Relaxed point defects in Ni17Si20Al12 (I-43m)

Each is one defect in a periodic cell, named by the atoms that it adds and removes. Nearby atoms may have rearranged, and its site needn't be the most stable one. Unless it was free, the lattice is the bulk crystal's, which may come from another functional.

One Ni vacancy (Al12Ni16Si20), relaxed in r2SCAN:
48
Lattice="5.4606 5.4606 -5.4606 5.4606 5.4606 5.4606 5.4606 -5.4606 5.4606" pbc="T T T"
Si 4.105 4.105 -4.105
Ni 2.78 2.78 -2.78
Ni 5.461 5.461 -2.813
Si 1.394 1.394 -1.394
Al 4.09 1.366 -1.366
Si 4.111 4.111 -1.369
Al 6.827 4.094 -1.371
Si 6.81 6.81 -1.369
Si 6.829 1.35 -1.35
Ni 2.648 0 0
Ni 8.273 0 0
Ni 5.461 2.73 0
Ni 8.191 5.461 0
Si 6.829 -1.35 1.35
Si 4.092 1.35 1.35
Si 9.572 6.829 1.35
Si 1.394 -1.394 1.394
Al 4.09 -1.366 1.366
Si 1.355 1.355 1.355
Al 6.831 1.366 1.366
Si 9.528 1.394 1.394
Al 4.094 4.094 1.371
Si 6.81 4.111 1.369
Al 9.555 4.09 1.366
Al 6.827 6.827 1.371
Ni 5.461 0 2.73
Ni 2.68 2.68 2.68
Ni 10.921 5.461 2.73
Ni 2.78 -2.78 2.78
Ni 8.141 2.78 2.78
Ni 5.461 5.461 2.813
Si 4.105 -4.105 4.105
Si 4.111 -1.369 4.111
Al 6.827 -1.371 4.094
Al 4.094 1.371 4.094
Si 6.81 1.369 4.111
Al 9.555 1.366 4.09
Si 4.067 4.067 4.067
Si 6.816 4.105 4.105
Si 9.552 4.111 4.111
Al 12.292 4.094 4.094
Ni 5.461 -2.813 5.461
Ni 8.191 0 5.461
Ni 10.921 2.73 5.461
Ni 5.461 2.813 5.461
Si 6.81 -1.369 6.81
Si 9.572 1.35 6.829
Al 6.827 1.371 6.827
